Monoclinic BaSr3Au2O4I2 from first principles

This crystal was modelled from Ba2AuO2I (R-3m; itself a constructed crystal) by replacing 75% of the Ba by Sr in an ordered pattern.

The DFT code relaxed the cell in r2SCAN, with the DFT code's soft PAW datasets, plane waves to 500 eV, Gaussian smearing of 0.02 eV. That geometry also served for the hybrid HSE06. A copy was also relaxed with PBEsol.

Computing times, on virtual CPUs of a shared Intel Xeon server
Method | k-points | One run
r2SCAN | 5×3×5 | 2.6 min on 2 CPUs
PBEsol | 5×3×5 | 3.1 min on 1 CPU
HSE06 | 3×2×3 | 2 min on 2 CPUs
HSEsol | 3×2×3 | 2.1 min on 2 CPUs
One run is the wall time to compute the 12-atom cell from scratch, at fixed geometry with those k-points, plus any analysis of its bands, orbitals and charges, which differs between methods.

Spin-orbit coupling is left out of the properties listed below, though the crystal holds I. The formation energy's elemental references include the I2 molecule.

The crystal is monoclinic, Cm (No. 8), with a = 20.533 Å, b = 4.183 Å, c = 7.262 Å, β = 96.8°. Its sites are O 2a (0.9019, 0, 0.985), 2a (0.4043, 0, 0.450), 2a (0.0987, 0, 0.035), 2a (0.6008, 0, 0.532); I 2a (0.2462, 0, 0.753), 2a (0.7475, 0, 0.246); Sr 2a (0.6222, 0, 0.875), 2a (0.1260, 0, 0.375), 2a (0.3719, 0, 0.123); Ba 2a (0.8774, 0, 0.626); Au 2a (0.0004, 0, 0.011), 2a (0.5027, 0, 0.490).

Band gap (eV): r2SCAN gives 2.67, HSE06 gives 3.58, PBEsol gives 2.26
Formation energy (eV/atom): r2SCAN gives −2.126, PBEsol gives −1.969
Volume per atom (Å³): r2SCAN gives 25.80, PBEsol gives 24.98
Mean static permittivity: r2SCAN gives 8.3, PBEsol gives 8.9

In r2SCAN the gap is direct in this ordered cell; the valence edge is mainly O p and Au d.

At 0 K, r2SCAN finds no imaginary vibration at the zone centre. Its r2SCAN energy of mixing from Ba2AuO2I and Sr2AuO2I in the R-3m structure is +6 meV/atom.